Relaxed point defects in Ce2Ir3Al9 (Cmcm)

Each is one defect in a periodic cell, named by the atoms that it adds and removes. Nearby atoms may have rearranged, and its site needn't be the most stable one. Unless it was free, the lattice is the bulk crystal's, which may come from another functional.

One Ce vacancy (Al108Ce23Ir36, net moment 0.7 μB), relaxed in r2SCAN:
167
Lattice="13.1177 0 0 -6.5589 11.4789 -0.0006 19.6766 -11.4799 18.9273" pbc="T T T"
Ir 0.011 -0.005 0.011
Ir 8.817 0.007 0.008
Ir 10.868 3.822 0.01
Ir -4.314 7.648 0.009
Ir 4.296 7.646 0.01
Ir -0.006 7.664 0.005
Al -0.003 5.099 0.444
Al 6.55 8.906 0.436
Al 6.535 1.304 0.525
Al 10.959 1.293 0.711
Al 8.736 5.12 0.724
Al -2.186 8.96 0.719
Al 2.168 8.965 0.71
Al 2.289 1.329 0.804
Al 4.353 5.007 0.793
Ce 10.993 -1.283 2.373
Ce 15.208 -1.302 2.359
Al 7.865 -0.406 2.365
Al 5.079 -0.258 2.365
Al 13.17 1.03 2.365
Ce 8.749 2.553 2.361
Al 1.482 3.434 2.365
Al 11.824 3.411 2.365
Al 6.518 4.666 2.365
Ce 2.112 6.418 2.358
Ce 10.985 6.383 2.373
Al 5.195 7.154 2.365
Al 7.882 7.193 2.365
Al -0.024 8.699 2.365
Al 2.291 1.329 3.927
Al 4.355 5.006 3.939
Al 10.96 1.292 4.018
Al 8.738 5.12 4.005
Al -2.185 8.959 4.009
Al 2.169 8.966 4.02
Al 6.536 1.304 4.207
Al 13.11 -2.574 4.297
Al 13.116 5.098 4.289
Ir 8.818 0.008 4.722
Ir 13.129 -0.006 4.719
Ir 10.87 3.821 4.721
Ir 4.296 7.646 4.72
Ir 8.805 7.647 4.721
Ir -0.005 7.664 4.725
Ir 4.308 -0.023 4.76
Ir 2.232 3.834 4.762
Ir 6.588 3.831 4.758
Al 6.563 -1.237 5.138
Al 13.135 2.547 5.112
Al 6.533 6.375 5.111
Al 4.397 2.532 5.209
Al 10.942 -1.301 5.427
Al 15.287 -1.303 5.419
Al 8.734 2.517 5.43
Al 2.178 6.358 5.42
Al 10.935 6.357 5.429
Ce 15.275 1.29 7.043
Al 11.764 -3.414 7.088
Al 14.468 -3.403 7.09
Ce 8.684 -2.55 7.098
Ce 17.553 -2.539 7.09
Al 13.122 -1 7.092
Al 7.906 0.43 7.096
Al 5.211 0.455 7.101
Ce 10.992 1.274 7.095
Al 6.533 2.805 7.096
Al 11.759 4.254 7.088
Al 14.456 4.258 7.108
Ce 4.421 5.072 7.054
Ce 8.674 5.095 7.068
Al 13.115 6.652 7.092
Al 17.491 -5.121 8.751
Al 21.866 -5.122 8.758
Al 10.939 -1.298 8.751
Al 15.298 -1.285 8.753
Al 8.738 2.529 8.759
Al 17.496 2.531 8.768
Al 13.11 -5.094 9.012
Al 19.678 -1.263 9.032
Al 13.124 2.556 9.014
Ir 10.866 -3.824 9.46
Ir 15.369 -3.824 9.458
Ir 19.677 -3.827 9.459
Ir 8.815 0 9.462
Ir 13.117 -0.001 9.459
Ir 17.425 -0.003 9.466
Ir 6.563 3.828 9.463
Ir 10.866 3.827 9.459
Ir 15.371 3.829 9.464
Al 13.12 -2.561 9.887
Al 6.561 1.268 9.898
Al 13.118 5.092 9.884
Al 15.297 1.295 10.141
Al 4.382 5.124 10.146
Al 8.736 5.126 10.149
Al 8.739 -2.531 10.162
Al 17.496 -2.531 10.157
Al 10.941 1.299 10.16
Al 13.115 -6.645 11.828
Ce 17.546 -5.101 11.819
Ce 21.809 -5.105 11.839
Al 11.766 -4.256 11.829
Al 14.467 -4.254 11.829
Al 19.676 -2.825 11.829
Ce 10.993 -1.274 11.82
Ce 15.248 -1.273 11.838
Al 18.325 -0.428 11.829
Al 21.032 -0.427 11.828
Al 13.123 1.007 11.828
Ce 8.692 2.557 11.838
Ce 17.543 2.555 11.82
Al 11.769 3.4 11.828
Al 14.469 3.393 11.828
Al 15.294 -6.353 13.507
Al 24.059 -6.356 13.511
Al 17.495 -2.532 13.5
Al 21.856 -2.531 13.495
Al 10.941 1.298 13.497
Al 15.296 1.295 13.515
Al 19.675 -6.387 13.774
Al 13.118 -2.562 13.772
Al 19.676 1.267 13.76
Ir 17.423 -7.652 14.198
Ir 26.239 -7.651 14.193
Ir 21.928 -7.65 14.194
Ir 15.367 -3.825 14.2
Ir 19.676 -3.827 14.198
Ir 23.981 -3.825 14.197
Ir 13.116 -0.001 14.198
Ir 17.423 -0.003 14.19
Ir 21.931 0 14.196
Al 13.109 -5.094 14.645
Al 19.677 -1.264 14.625
Al 13.123 2.556 14.641
Al 28.413 -8.951 14.905
Al 24.053 -8.947 14.884
Al 17.49 -5.119 14.9
Al 21.863 -5.123 14.907
Al 15.296 -1.286 14.91
Al 24.055 -1.297 14.901
Al 21.013 -7.223 16.55
Al 26.208 -8.674 16.56
Al 18.317 -7.223 16.569
Ce 15.232 -6.386 16.588
Ce 24.094 -6.405 16.602
Al 19.671 -4.827 16.565
Al 14.467 -3.404 16.568
Al 24.879 -3.413 16.569
Ce 21.799 -2.552 16.559
Ce 17.549 -2.537 16.566
Al 13.12 -1.001 16.566
Al 21.023 0.428 16.562
Al 18.327 0.455 16.554
Ce 10.99 1.276 16.562
Ce 15.272 1.288 16.613
Al 28.409 -8.964 18.225
Al 17.492 -5.122 18.234
Al 21.853 -5.123 18.233
Al 15.285 -1.304 18.234
Al 24.058 -1.301 18.235
Al 19.694 -8.933 18.546
Al 24.072 -8.948 18.451
Al 26.208 -5.105 18.544
Al 19.679 -1.238 18.519
Ir 21.907 -7.646 18.896
Ir 26.262 -7.649 18.898
Ir 17.425 -0.023 18.896

One Ir vacancy (Al108Ce24Ir35), relaxed in r2SCAN:
167
Lattice="13.1177 0 0 -6.5589 11.4789 -0.0006 19.6766 -11.4799 18.9273" pbc="T T T"
Ir 13.056 0.062 0.002
Ir 2.253 3.835 0.001
Ir 6.566 3.817 0.002
Ir 10.87 3.831 0.004
Ir -4.29 7.569 0.01
Ir 0.019 7.652 0.001
Al -2.343 11.448 0.008
Al 6.64 8.966 0.218
Al 0.01 5.095 0.442
Al 6.627 1.277 0.479
Al 10.932 1.305 0.684
Al 2.008 1.407 0.74
Al 4.382 5.132 0.699
Al 8.742 5.112 0.71
Al -2.159 8.819 0.72
Al 2.209 8.936 0.684
Ce 15.245 -1.269 2.176
Ce 11.021 -1.292 2.328
Ce 4.427 2.519 2.345
Al 5.227 7.225 2.345
Al 7.955 -0.436 2.364
Al 13.072 1.01 2.394
Ce 8.701 2.558 2.398
Al 1.33 3.442 2.394
Al 11.758 3.394 2.374
Al 6.561 4.824 2.368
Ce 10.99 6.34 2.401
Ce 2.139 6.386 2.356
Al 7.913 7.23 2.359
Al 0.015 8.649 2.361
Al 5.286 -0.445 2.465
Al 2.178 1.271 4.013
Al 10.934 1.285 4.05
Al 4.383 5.112 4.024
Al 8.729 5.123 4.032
Al -2.207 8.941 4.029
Al 2.192 8.952 4.033
Al 13.137 -2.563 4.264
Al 6.571 1.274 4.348
Al 13.121 5.09 4.319
Ir 4.309 -0.004 4.734
Ir 8.814 0 4.731
Ir 13.123 -0.006 4.727
Ir 2.254 3.819 4.733
Ir 6.559 3.822 4.731
Ir 10.862 3.827 4.735
Ir 4.31 7.647 4.721
Ir 8.814 7.644 4.729
Ir -0.004 7.653 4.721
Al 6.56 -1.277 5.167
Al 13.118 2.554 5.167
Al 6.555 6.389 5.16
Al 10.948 -1.304 5.416
Al 15.296 -1.3 5.365
Al 4.373 2.532 5.423
Al 2.183 6.355 5.424
Al 10.937 6.354 5.446
Al 8.747 2.534 5.454
Al 11.77 -3.401 7.093
Al 14.468 -3.393 7.09
Ce 8.694 -2.554 7.103
Ce 17.535 -2.549 7.105
Al 13.127 -1.015 7.09
Al 5.208 0.425 7.097
Al 7.911 0.422 7.098
Ce 10.995 1.265 7.109
Ce 15.248 1.263 7.078
Al 6.554 2.823 7.097
Al 11.764 4.246 7.098
Al 14.468 4.247 7.096
Ce 4.429 5.099 7.102
Ce 8.684 5.105 7.09
Al 13.118 6.649 7.094
Al 17.497 -5.124 8.762
Al 21.856 -5.124 8.763
Al 10.939 -1.301 8.761
Al 15.291 -1.298 8.764
Al 8.738 2.527 8.757
Al 17.494 2.527 8.757
Al 13.115 -5.093 9.032
Al 19.676 -1.27 9.025
Al 13.118 2.558 9.023
Ir 10.864 -3.829 9.462
Ir 15.367 -3.831 9.459
Ir 19.676 -3.83 9.461
Ir 8.809 -0.003 9.462
Ir 13.111 -0.001 9.458
Ir 17.423 -0.004 9.458
Ir 6.557 3.824 9.462
Ir 10.863 3.824 9.462
Ir 15.369 3.825 9.461
Al 13.115 -2.561 9.904
Al 6.557 1.263 9.894
Al 13.115 5.088 9.894
Al 8.736 -2.532 10.164
Al 17.494 -2.534 10.16
Al 10.936 1.296 10.165
Al 15.293 1.291 10.152
Al 4.377 5.119 10.164
Al 8.736 5.118 10.158
Al 13.115 -6.653 11.831
Ce 17.544 -5.105 11.838
Ce 21.8 -5.106 11.835
Al 11.76 -4.254 11.826
Al 14.467 -4.258 11.825
Al 19.669 -2.825 11.827
Ce 10.979 -1.269 11.821
Ce 15.248 -1.276 11.817
Al 18.321 -0.433 11.823
Al 21.021 -0.426 11.827
Al 13.119 1.003 11.826
Ce 17.538 2.545 11.814
Ce 8.688 2.551 11.817
Al 11.767 3.398 11.827
Al 14.465 3.392 11.827
Al 15.295 -6.362 13.5
Al 24.053 -6.358 13.483
Al 17.488 -2.54 13.512
Al 21.857 -2.536 13.478
Al 10.936 1.299 13.493
Al 15.285 1.292 13.516
Al 13.109 -2.565 13.727
Al 19.668 -6.394 13.764
Al 19.675 1.264 13.759
Ir 17.423 -7.654 14.195
Ir 21.925 -7.654 14.191
Ir 26.227 -7.657 14.204
Ir 15.363 -3.837 14.188
Ir 19.674 -3.829 14.19
Ir 23.978 -3.831 14.193
Ir 13.101 0 14.188
Ir 17.42 0.001 14.182
Ir 21.922 -0.008 14.202
Al 13.122 -5.081 14.626
Al 19.668 -1.289 14.601
Al 13.127 2.556 14.655
Al 15.269 -1.304 14.848
Al 24.031 -8.94 14.881
Al 28.419 -8.945 14.887
Al 17.499 -5.104 14.902
Al 21.843 -5.131 14.89
Al 24.074 -1.301 14.899
Al 18.32 -7.216 16.548
Ce 24.115 -6.339 16.542
Ce 21.829 -2.567 16.521
Al 18.377 0.443 16.471
Ce 11.007 1.265 16.539
Al 26.252 -8.646 16.562
Al 21.041 -7.235 16.554
Ce 15.247 -6.356 16.57
Al 19.669 -4.81 16.557
Al 14.48 -3.366 16.599
Al 24.903 -3.394 16.554
Ce 17.466 -2.506 16.619
Al 13.174 -1.017 16.598
Al 21.055 0.43 16.562
Ce 15.257 1.212 16.623
Al 28.44 -8.937 18.233
Al 24.076 -8.84 18.191
Al 17.519 -5.143 18.228
Al 21.864 -5.12 18.216
Al 24.055 -1.299 18.206
Al 19.644 -8.877 18.415
Al 19.758 -1.3 18.437
Al 26.24 -5.1 18.521
Ir 23.998 -3.828 18.915
Ir 21.934 -0.002 18.922

One Al vacancy (Al107Ce24Ir36, net moment 0.1 μB), relaxed in r2SCAN:
167
Lattice="13.1177 0 0 -6.5589 11.4789 -0.0006 19.6766 -11.4799 18.9273" pbc="T T T"
Ir 10.873 3.821 0.004
Ir 6.526 11.428 0.003
Ir 2.256 11.476 -0.002
Al 6.565 1.275 0.44
Al -0.001 5.095 0.407
Al 6.567 8.89 0.442
Al 10.932 1.298 0.715
Al 4.407 5.122 0.698
Al 8.742 5.116 0.709
Al -2.185 8.933 0.688
Al 2.189 8.944 0.691
Ce 15.259 -1.17 2.3
Al 13.145 1.031 2.34
Ce 4.331 2.498 2.29
Al 1.341 3.381 2.34
Ce 11.009 -1.275 2.376
Al 5.233 -0.436 2.355
Al 7.924 -0.433 2.362
Ce 8.683 2.554 2.36
Al 11.758 3.407 2.372
Al 6.548 4.806 2.364
Ce 2.132 6.365 2.373
Ce 10.986 6.378 2.373
Al 5.212 7.212 2.37
Al 7.92 7.248 2.367
Al 0.004 8.653 2.363
Al 10.944 1.302 4.022
Al 4.378 5.1 4.022
Al 8.73 5.127 4.022
Al 2.182 8.947 4.027
Al -2.202 8.954 4.015
Al 2.143 1.317 4.099
Al 13.131 -2.553 4.285
Al 6.542 1.278 4.263
Al 13.112 5.088 4.287
Ir 4.294 0.007 4.708
Ir 8.807 0.003 4.724
Ir 13.098 0.006 4.739
Ir 2.24 3.841 4.737
Ir 6.553 3.826 4.729
Ir 10.853 3.832 4.735
Ir -0.006 7.657 4.725
Ir 4.306 7.652 4.726
Ir 8.809 7.654 4.732
Al 6.552 -1.258 5.141
Al 6.552 6.391 5.149
Al 13.1 2.572 5.199
Al 10.935 -1.299 5.429
Al 15.288 -1.29 5.406
Al 4.371 2.537 5.407
Al 8.728 2.527 5.426
Al 2.174 6.363 5.426
Al 10.937 6.359 5.431
Al 11.765 -3.398 7.095
Al 14.466 -3.394 7.096
Ce 8.685 -2.548 7.1
Ce 17.544 -2.545 7.094
Al 13.117 -1.003 7.098
Al 5.199 0.433 7.086
Al 7.898 0.427 7.092
Ce 10.973 1.27 7.088
Ce 15.244 1.278 7.12
Al 6.55 2.82 7.092
Al 11.758 4.257 7.1
Al 14.464 4.26 7.101
Ce 4.425 5.103 7.099
Ce 8.682 5.101 7.097
Al 13.113 6.653 7.095
Al 17.491 -5.117 8.761
Al 21.856 -5.117 8.762
Al 10.937 -1.298 8.763
Al 15.296 -1.296 8.768
Al 8.733 2.532 8.763
Al 17.496 2.534 8.769
Al 13.115 -5.09 9.027
Al 19.674 -1.263 9.029
Al 13.113 2.56 9.031
Ir 10.864 -3.825 9.462
Ir 15.367 -3.824 9.462
Ir 19.676 -3.825 9.461
Ir 8.809 0.002 9.46
Ir 13.115 -0.001 9.467
Ir 17.423 0.002 9.461
Ir 6.557 3.827 9.459
Ir 10.863 3.827 9.463
Ir 15.367 3.83 9.465
Al 13.117 -2.56 9.899
Al 6.557 1.268 9.899
Al 13.116 5.094 9.889
Al 8.739 -2.527 10.165
Al 17.495 -2.528 10.162
Al 10.937 1.295 10.164
Al 15.295 1.299 10.166
Al 4.38 5.123 10.162
Al 8.736 5.123 10.161
Al 13.118 -6.649 11.829
Ce 17.547 -5.101 11.835
Ce 21.809 -5.105 11.834
Al 11.767 -4.25 11.829
Al 14.47 -4.25 11.831
Al 19.676 -2.824 11.827
Ce 10.995 -1.27 11.826
Ce 15.249 -1.268 11.844
Al 18.327 -0.424 11.828
Al 21.029 -0.424 11.827
Al 13.127 1.009 11.838
Ce 8.692 2.553 11.825
Ce 17.54 2.552 11.846
Al 11.77 3.397 11.83
Al 14.471 3.391 11.836
Al 15.3 -6.357 13.5
Al 24.06 -6.356 13.49
Al 17.495 -2.53 13.486
Al 21.861 -2.534 13.482
Al 10.947 1.299 13.508
Al 15.3 1.294 13.557
Al 19.68 -6.391 13.76
Al 13.124 -2.559 13.778
Al 19.677 1.273 13.777
Ir 17.431 -7.653 14.201
Ir 26.237 -7.652 14.196
Ir 21.935 -7.65 14.196
Ir 15.376 -3.827 14.196
Ir 19.679 -3.827 14.194
Ir 23.983 -3.827 14.193
Ir 13.122 0.002 14.203
Ir 17.427 0 14.189
Ir 21.934 -0.002 14.191
Al 13.121 -5.094 14.629
Al 19.68 -1.267 14.604
Al 13.139 2.557 14.646
Al 24.034 -8.96 14.918
Al 28.429 -8.955 14.9
Al 17.505 -5.131 14.895
Al 21.858 -5.126 14.896
Al 15.305 -1.273 14.913
Al 24.056 -1.289 14.897
Ce 24.107 -6.383 16.547
Ce 17.555 -2.564 16.537
Ce 21.801 -2.55 16.537
Al 18.344 0.416 16.534
Al 26.245 -8.659 16.553
Al 18.337 -7.226 16.576
Al 21.031 -7.242 16.563
Ce 15.256 -6.385 16.572
Al 19.684 -4.839 16.559
Al 14.47 -3.414 16.551
Al 24.885 -3.406 16.554
Al 13.119 -1.02 16.552
Al 21.044 0.432 16.554
Ce 11.026 1.286 16.58
Ce 15.255 1.259 16.744
Al 28.424 -8.952 18.225
Al 24.087 -8.945 18.214
Al 17.5 -5.129 18.23
Al 21.861 -5.122 18.226
Al 15.294 -1.351 18.215
Al 24.056 -1.31 18.231
Al 26.242 -5.103 18.479
Al 19.681 -1.267 18.501
Al 19.743 -8.961 18.698
Ir 26.251 -7.656 18.922
Ir 21.947 -7.601 18.923
Ir 15.372 -3.846 18.922
Ir 19.679 -3.824 18.923
Ir 23.988 -3.834 18.923
Ir 17.474 -0.034 18.892
